Relaxed crystal structures

Ca3Al2O6 (I4/mmm), relaxed in r2SCAN:
{"group": "I4/mmm", "cell": {"a": 3.655, "c": 18.892}, "sites": [["Ca", "2a", 0, 0, 0], ["Ca", "4e", 0, 0, 0.1829], ["Al", "4e", 0, 0, 0.3975], ["O", "4e", 0, 0, 0.3031], ["O", "8g", 0, 0.5, 0.0832]]}

Ca3Al2O6 (R-3), relaxed in r2SCAN:
{"group": "R-3", "cell": {"a": 10.821, "c": 13.387}, "sites": [["Ca", "3a", 0, 0, 0], ["Ca", "6c", 0, 0, 0.2352], ["Ca", "9e", 0.5, 0, 0], ["Ca", "9d", 0.5, 0, 0.5], ["Al", "18f", 0.17, 0.8608, 0.5662], ["O", "18f", 0.2782, 0.0332, 0.5172], ["O", "18f", 0.1021, 0.8819, 0.6798], ["O", "18f", 0.2849, 0.7941, 0.55]]}

Ca3Al2O6 (R-3c), relaxed in r2SCAN:
{"group": "R-3c", "cell": {"a": 10.824, "c": 26.676}, "sites": [["Ca", "6a", 0, 0, 0.25], ["Ca", "12c", 0, 0, 0.1312], ["Ca", "18e", 0.5205, 0, 0.25], ["Ca", "18d", 0.5, 0, 0], ["Al", "36f", 0.8323, 0.1403, 0.0326], ["O", "36f", 0.7228, 0.9616, 0.0138], ["O", "36f", 0.9165, 0.1428, 0.0893], ["O", "36f", 0.7184, 0.2084, 0.0241]]}

Ca3Al2O6 (R3c), relaxed in r2SCAN:
{"group": "R3c", "cell": {"a": 10.769, "c": 26.612}, "sites": [["Ca", "6a", 0, 0, 0], ["Ca", "6a", 0, 0, 0.1186], ["Ca", "6a", 0, 0, 0.2375], ["Ca", "18b", 0.0124, 0.4905, 0.3649], ["Ca", "18b", 0.1636, 0.3478, 0.9479], ["Al", "18b", 0.0311, 0.5055, 0.5018], ["Al", "18b", 0.178, 0.3574, 0.067], ["O", "18b", 0.041, 0.1788, 0.0624], ["O", "18b", 0.0251, 0.2383, 0.3807], ["O", "18b", 0.0651, 0.3663, 0.5198], ["O", "18b", 0.0923, 0.2189, 0.2773], ["O", "18b", 0.1821, 0.1005, 0.1802], ["O", "18b", 0.1678, 0.4362, 0.6235]]}
